Relaxed point defects in ZnGeO3 (Pnma)

Each is one defect in a periodic cell, named by the atoms that it adds and removes. Nearby atoms may have rearranged, and its site needn't be the most stable one. Unless it was free, the lattice is the bulk crystal's, which may come from another functional.

Zn in place of one Ge atom (Ge15O48Zn17, charge -2), loosely relaxed in r2SCAN:
80
Lattice="0 0 9.9839 -10.1456 0 0 -5.0728 -7.3144 4.992" pbc="T T T"
O -7.313 -1.84 1.912
O -2.221 -1.842 1.934
Zn -10.32 -1.776 2.461
Zn -5.283 -1.82 2.505
O -9.206 -3.219 3.396
O -4.076 -3.144 3.436
O -9.16 -0.47 3.444
O -4.089 -0.461 3.436
O -6.656 -3.12 4.048
O -11.712 -3.234 4.073
O -1.583 -0.454 4.11
O -6.64 -0.432 4.074
O -10.459 -5.491 4.431
O -5.411 -5.346 4.406
Zn -2.759 -1.867 4.932
Zn -7.334 -5.594 5.028
Zn -12.525 -5.497 5.003
Ge -10.137 -3.666 4.991
Ge -5.103 -3.632 4.982
Zn -7.843 -1.806 4.955
Ge -10.146 -0.002 4.991
Ge -5.074 -0.002 4.991
O -9.856 -1.842 5.587
O -4.799 -1.817 5.569
O -8.567 -6.899 5.902
O -8.549 -4.137 5.888
O -3.519 -4.092 5.922
O -13.557 -6.84 6.001
O -11.123 -4.137 6.548
O -11.02 -6.921 6.626
O -6.017 -4.063 6.608
O -6.096 -6.835 6.66
O -2.268 -1.857 6.869
O -7.289 -1.843 6.888
Zn -4.837 -5.523 7.401
Ge -12.647 -7.298 7.495
Ge -7.606 -7.303 7.512
Zn -9.928 -5.46 7.459
Ge -7.61 -3.659 7.489
Ge -2.538 -3.66 7.486
Zn -5.292 -1.859 7.515
Ge -7.613 -0.015 7.46
Ge -2.574 -0.022 7.48
Zn -10.387 -1.793 7.578
O -12.955 -5.464 8.103
O -7.933 -5.475 8.086
O -9.125 -0.479 8.314
O -4.2 -0.399 8.349
O -9.203 -3.253 8.367
O -4.098 -3.182 8.426
O -1.661 -0.489 8.969
O -11.702 -3.232 9.052
O -6.672 -3.178 9.089
O -6.652 -0.42 9.07
O -10.422 -5.503 9.404
O -5.366 -5.476 9.389
Zn -7.891 -1.716 9.948
Zn -12.461 -5.45 10.04
Zn -7.378 -5.516 10.019
Ge -10.116 -3.688 9.993
Ge -5.084 -3.653 9.984
Zn -2.696 -1.828 9.971
Ge -5.073 -0.003 9.983
Zn -0.004 -0.003 9.984
O -4.764 -1.828 10.545
O -9.812 -1.975 10.569
O -13.638 -6.863 10.864
O -8.58 -6.889 10.9
O -8.564 -4.201 10.927
O -3.507 -4.082 10.9
O -11.13 -6.858 11.538
O -6.063 -6.851 11.529
O -11.143 -4.174 11.539
O -6.011 -4.101 11.58
Zn -4.9 -5.551 12.516
Zn -9.937 -5.5 12.47
Ge -7.609 -3.661 12.479
Ge -2.538 -3.66 12.479
O -12.999 -5.476 13.04
O -7.907 -5.482 13.063

Zn in place of one Ge atom (Ge15O48Zn17), relaxed in r2SCAN:
80
Lattice="0 0 9.9839 -10.1456 0 0 -5.0728 -7.3144 4.992" pbc="T T T"
Zn -0.013 -0.014 0.011
O -7.326 -1.828 1.916
O -2.225 -1.829 1.924
Ge -12.684 -3.665 2.501
Zn -5.294 -1.854 2.516
Zn -10.338 -1.838 2.502
Ge -7.605 -0.017 2.523
Ge -2.569 -0.012 2.516
O -9.189 -3.228 3.413
O -4.066 -3.149 3.444
O -9.209 -0.45 3.418
O -4.146 -0.444 3.406
O -6.645 -3.131 4.049
O -11.699 -3.216 4.066
O -1.601 -0.452 4.095
O -6.673 -0.429 4.097
O -10.445 -5.493 4.426
O -5.42 -5.367 4.391
Zn -2.758 -1.865 4.95
Zn -7.368 -5.552 5.047
Zn -12.493 -5.497 5.02
Ge -10.135 -3.669 4.998
Ge -5.093 -3.642 4.983
Zn -7.831 -1.826 4.981
Ge -5.085 -0.006 4.997
Ge -0.011 -0.007 4.996
O -9.849 -1.836 5.586
O -4.79 -1.818 5.564
O -8.584 -6.908 5.897
O -8.542 -4.118 5.894
O -3.496 -4.088 5.909
O -13.648 -6.796 5.998
O -11.109 -6.868 6.583
O -6.139 -6.777 6.609
O -11.115 -4.117 6.56
O -6.005 -4.055 6.613
O -7.293 -1.837 6.915
O -2.264 -1.844 6.897
Zn -4.858 -5.521 7.434
Zn -9.959 -5.469 7.475
Ge -12.686 -3.665 7.491
Ge -7.614 -3.661 7.493
Zn -5.276 -1.876 7.5
Ge -7.597 -0.001 7.475
Ge -2.567 0 7.471
Zn -10.38 -1.804 7.556
O -12.974 -5.482 8.082
O -7.943 -5.482 8.066
O -9.209 -3.25 8.382
O -4.103 -3.203 8.431
O -9.121 -0.514 8.358
O -4.145 -0.456 8.391
O -1.593 -0.543 8.983
O -11.718 -3.236 9.065
O -6.674 -3.201 9.088
O -6.67 -0.413 9.091
O -10.443 -5.503 9.416
O -5.382 -5.485 9.401
Zn -12.476 -5.465 10.028
Zn -7.404 -5.518 9.997
Ge -10.129 -3.687 9.999
Ge -5.089 -3.661 9.991
Zn -2.738 -1.852 9.967
Zn -7.857 -1.79 9.95
Ge -5.084 -0.009 9.985
O -9.807 -1.959 10.595
O -4.79 -1.832 10.558
O -13.652 -6.856 10.894
O -8.581 -6.887 10.896
O -8.567 -4.192 10.93
O -3.506 -4.09 10.907
O -11.109 -6.863 11.566
O -6.048 -6.869 11.555
O -11.141 -4.155 11.553
O -6.015 -4.098 11.588
Zn -9.937 -5.48 12.468
Zn -4.889 -5.527 12.489
Ge -7.608 -3.669 12.486
O -13.001 -5.486 13.061
O -7.905 -5.503 13.076

Zn in place of one Ge atom (Ge15O48Zn17, charge +2), loosely relaxed in r2SCAN:
80
Lattice="0 0 9.9839 -10.1456 0 0 -5.0728 -7.3144 4.992" pbc="T T T"
O -10.564 -0.817 1.198
O -7.41 -1.775 1.841
O -2.383 -1.882 1.958
Ge -7.636 -3.601 2.476
Zn -5.293 -1.879 2.495
Ge -7.592 -0.006 2.505
Ge -2.641 -0.063 2.606
Zn -10.451 -1.934 2.809
O -4.082 -3.221 3.407
O -4.194 -0.485 3.425
O -9.152 -3.21 3.465
O -9.161 -0.433 3.462
O -11.673 -3.273 4.04
O -6.607 -3.065 3.98
O -1.576 -0.57 4.082
O -6.682 -0.412 4.101
O -5.469 -5.303 4.276
O -10.397 -5.518 4.452
Zn -7.404 -5.557 4.939
Zn -12.408 -5.422 5.047
Ge -10.108 -3.694 5.037
Ge -5.094 -3.619 4.974
Zn -2.737 -1.971 4.991
Zn -7.843 -1.806 4.953
Ge -10.151 -0.015 4.998
Ge -5.077 -0.045 5.011
O -9.856 -1.874 5.584
O -4.764 -1.822 5.592
O -8.497 -6.969 5.894
O -8.546 -4.19 5.905
O -3.475 -4.032 5.875
O -13.641 -6.665 6.002
O -6.022 -4.209 6.523
O -11.071 -6.9 6.568
O -11.13 -4.146 6.558
O -6.093 -6.919 6.675
O -7.239 -1.904 6.863
O -2.229 -1.827 6.905
Zn -9.931 -5.501 7.437
Zn -4.775 -5.482 7.443
Ge -7.581 -3.706 7.442
Ge -2.518 -3.63 7.497
Zn -10.354 -1.812 7.536
Zn -5.243 -1.841 7.541
Ge -7.556 -0.073 7.487
O -12.917 -5.452 8.066
O -7.904 -5.549 8.073
O -9.241 -3.338 8.354
O -4.095 -3.24 8.387
O -4.037 -0.469 8.415
O -8.929 -0.803 8.5
O -1.521 -0.348 8.916
O -6.626 -3.277 9.001
O -6.529 -0.498 9.022
O -11.679 -3.111 9.112
O -10.489 -5.57 9.377
O -5.341 -5.52 9.383
Ge -10.192 -3.881 9.896
Ge -5.037 -3.666 9.944
Zn -7.739 -1.88 9.864
Zn -12.553 -5.641 9.993
Zn -7.377 -5.367 10.016
Zn -2.626 -1.638 9.97
Ge -5.038 -0.036 9.993
O -4.772 -1.878 10.548
O -8.606 -3.832 10.799
O -8.567 -6.788 10.855
O -3.522 -4.231 10.924
O -13.658 -6.952 10.97
O -5.997 -6.864 11.546
O -6.12 -4.105 11.465
O -11.097 -6.849 11.556
O -11.045 -4.031 11.569
Ge -7.608 -7.276 12.397
Zn -4.862 -5.403 12.351
Zn -9.977 -5.493 12.506
Ge -12.696 -3.718 12.461
O -7.954 -5.427 12.966
O -12.97 -5.56 13.087
Zn -15.019 -7.055 14.668

Zn in place of one Ge atom (Ge15O48Zn17, charge -1, atomic moments summing to 0.9 μB), relaxed in r2SCAN:
80
Lattice="0 0 9.9839 -10.1456 0 0 -5.0728 -7.3144 4.992" pbc="T T T"
Zn -10.144 0 0
O -7.316 -1.827 1.909
O -2.215 -1.836 1.924
Zn -10.318 -1.808 2.475
Zn -5.283 -1.831 2.508
Ge -2.542 -0.004 2.508
O -9.202 -3.229 3.399
O -4.076 -3.153 3.432
O -9.17 -0.465 3.431
O -4.102 -0.459 3.421
O -11.716 -3.235 4.077
O -6.66 -3.126 4.05
O -1.578 -0.456 4.093
O -6.644 -0.43 4.081
O -10.443 -5.491 4.426
O -5.416 -5.356 4.397
Zn -2.757 -1.856 4.939
Zn -12.495 -5.472 5.011
Zn -7.351 -5.541 5.037
Ge -10.137 -3.662 4.991
Ge -5.099 -3.636 4.976
Zn -7.832 -1.803 4.971
Ge -10.144 -0.003 4.991
Ge -5.071 -0.003 4.992
O -9.851 -1.838 5.588
O -4.793 -1.819 5.563
O -8.554 -6.907 5.887
O -8.552 -4.127 5.894
O -3.515 -4.093 5.92
O -13.607 -6.801 5.996
O -11.122 -4.127 6.549
O -11.056 -6.889 6.602
O -6.095 -6.813 6.622
O -6.017 -4.06 6.603
O -7.294 -1.833 6.906
O -2.264 -1.848 6.885
Zn -4.841 -5.51 7.413
Ge -12.654 -7.312 7.502
Zn -9.94 -5.454 7.472
Ge -7.61 -3.657 7.49
Ge -2.538 -3.66 7.487
Zn -5.277 -1.861 7.505
Ge -2.56 -0.008 7.472
Zn -10.379 -1.803 7.568
O -12.957 -5.476 8.087
O -7.925 -5.485 8.066
O -9.207 -3.261 8.369
O -4.102 -3.197 8.423
O -9.113 -0.507 8.356
O -4.153 -0.433 8.375
O -1.595 -0.534 8.968
O -11.709 -3.235 9.058
O -6.672 -3.191 9.086
O -6.651 -0.416 9.081
O -10.424 -5.502 9.413
O -5.368 -5.482 9.391
Zn -7.866 -1.759 9.944
Zn -12.461 -5.459 10.033
Zn -7.387 -5.517 10
Ge -10.118 -3.684 10
Ge -5.083 -3.656 9.985
Zn -2.719 -1.844 9.965
Ge -5.069 -0.002 9.983
O -4.773 -1.828 10.55
O -9.802 -1.965 10.577
O -13.636 -6.863 10.882
O -8.568 -6.893 10.892
O -8.56 -4.198 10.929
O -3.503 -4.084 10.899
O -6.043 -6.858 11.545
O -11.142 -4.167 11.544
O -11.108 -6.862 11.555
O -6.016 -4.093 11.577
Ge -12.67 -7.313 12.466
Zn -9.929 -5.485 12.467
Zn -4.896 -5.514 12.499
Ge -12.682 -3.66 12.479
Ge -7.608 -3.661 12.48
O -13.002 -5.483 13.051
O -7.897 -5.497 13.069

Zn in place of one Ge atom (Ge15O48Zn17, charge +1, atomic moments summing to 0.9 μB), loosely relaxed in r2SCAN:
80
Lattice="0 0 9.9839 -10.1456 0 0 -5.0728 -7.3144 4.992" pbc="T T T"
O -2.193 -1.83 1.914
O -7.25 -1.844 1.98
Ge -7.578 -3.662 2.518
Zn -5.235 -1.853 2.486
Zn -10.337 -1.803 2.557
O -9.206 -3.257 3.384
O -4.059 -3.176 3.443
O -4.086 -0.481 3.405
O -9.136 -0.432 3.411
O -1.536 -0.526 4.039
O -11.738 -3.325 4.087
O -6.666 -3.17 4.097
O -6.668 -0.363 4.134
O -10.446 -5.532 4.419
O -5.377 -5.371 4.452
Zn -2.755 -1.873 4.902
Zn -7.336 -5.547 5.026
Zn -12.488 -5.422 4.993
Ge -10.115 -3.706 4.957
Ge -5.088 -3.62 4.999
Zn -7.805 -1.808 4.964
Ge -10.143 -0.01 4.963
Zn -15.098 -7.235 5.289
O -9.826 -1.85 5.502
O -4.802 -1.798 5.558
O -8.482 -6.983 5.829
O -13.357 -6.92 5.901
O -8.564 -4.156 5.923
O -3.531 -4.123 5.953
O -10.957 -6.916 6.628
O -11.076 -4.056 6.586
O -6.011 -3.956 6.639
O -6.102 -6.688 6.684
O -7.394 -1.771 6.931
O -2.295 -1.838 6.852
Ge -2.622 -0.006 7.348
Zn -10.391 -2.124 7.352
Ge -12.599 -7.291 7.502
Ge -7.602 -7.305 7.498
Zn -9.926 -5.46 7.459
Zn -4.851 -5.394 7.496
Ge -7.607 -3.665 7.517
Ge -2.554 -3.651 7.496
Zn -5.266 -1.904 7.506
O -12.942 -5.461 8.072
O -7.95 -5.475 8.083
O -4.096 -3.226 8.442
O -9.121 -3.136 8.45
O -4.096 -0.488 8.389
O -10.354 -0.531 8.489
O -1.611 -0.359 8.919
O -11.683 -3.131 9.04
O -6.652 -0.496 8.996
O -6.65 -3.238 9.115
O -5.343 -5.493 9.423
O -10.432 -5.448 9.384
Ge -10.115 -7.297 9.93
Zn -12.474 -5.48 10.003
Zn -7.36 -5.44 10
Ge -10.131 -3.653 9.992
Ge -5.062 -3.67 10.012
Zn -7.769 -1.809 10.039
Zn -2.75 -1.828 9.967
Ge -5.05 -0.013 9.981
O -4.786 -1.844 10.534
O -9.757 -1.911 10.638
O -8.558 -6.85 10.804
O -8.564 -4.138 10.933
O -3.471 -4.096 10.898
O -13.684 -6.87 10.988
O -10.992 -6.806 11.529
O -6.111 -6.826 11.453
O -11.142 -4.138 11.54
O -5.986 -4.1 11.61
Ge -12.484 -7.26 12.374
Zn -4.945 -5.57 12.516
Zn -9.889 -5.387 12.454
Ge -2.538 -3.648 12.457
O -7.901 -5.499 13.04
O -13.04 -5.599 13.065
